Computed properties of ScMo2AlIn3 (Cmmm)

This crystal was built from ScMo2Al4 (I4/mmm; itself a constructed crystal) by replacing 75% of the Al by In in an ordered pattern, then rearranging the In and Al atoms into a pattern of space group Cmmm.

How was it computed?
Our DFT code relaxed the cell in r2SCAN, with our DFT code's soft PAW datasets, plane waves to 500 eV, Gaussian smearing of 0.1 eV. That geometry also served for the hybrid HSE06 (our DFT code). A copy was also relaxed with PBEsol (our DFT code).

Computing times, on virtual CPUs of a shared AMD EPYC server
Method | k-points | One run
r2SCAN (our DFT code) | 7×7×4 | 1.7 min on 1 CPU
r2SCAN (GPAW) | 7×7×4 | not given
PBEsol (our DFT code) | 7×7×4 | 73 s on 1 CPU
r2SCAN+D3(BJ) (our DFT code) | 7×7×4 | 64 s on 4 CPUs
HSE06 (our DFT code) | 7×7×4 | 68 s on 12 CPUs
One run is the wall time to compute the 14-atom cell from scratch, at fixed geometry with those k-points, plus any analysis of its bands, orbitals and charges, which differs between methods.

HSE06 tends to make a metal's bands too wide and its moments too large, so a GGA is often nearer to measurement. The density of states is a broadened average over interpolated bands, and can be 20% or more from the value at the Fermi level itself. The k-mesh alone can make changes of about 3% in the density of states, so its trend here is hardly resolved.

Where are the atoms?
The crystal is orthorhombic (Cmmm). Its primitive cell in POSCAR format:
ScMo2AlIn3
1.0
0 0 5.5311
3.3967 -3.478 2.7656
7.1253 6.9589 0
In Al Sc Mo
6 2 2 4
Direct
0.0045 0.9909 0.291
0.0045 0.9909 0.709
0.3204 0.3591 0
0.8057 0.3887 0.5
0.6887 0.6227 0
0.2034 0.5931 0.5
0.5045 0.9909 0.7897
0.5045 0.9909 0.2103
0.0045 0.9909 0
0.5045 0.9909 0.5
0.5045 0.4909 0.247
0.0045 0.4909 0.753
0.0045 0.4909 0.247
0.5045 0.4909 0.753

What does the calculation predict?
Method | Formation energy (eV/atom) | Volume per atom (Å³) | Bulk modulus (GPa) | Density of states within 0.4 eV of E_F (states/eV per atom)
r2SCAN | −0.079 | 19.13 | n/a | 0.53
HSE06 | n/a | n/a | n/a | 0.42
PBEsol | −0.046 | 18.75 | 128 | 0.57

It has no band gap in r2SCAN. It has none in HSE06 either.

What is known of its stability?
At 0 K, PBEsol finds no imaginary vibration at the zone centre. In r2SCAN another ordering, of space group Cmmm, lies 12 meV/atom lower.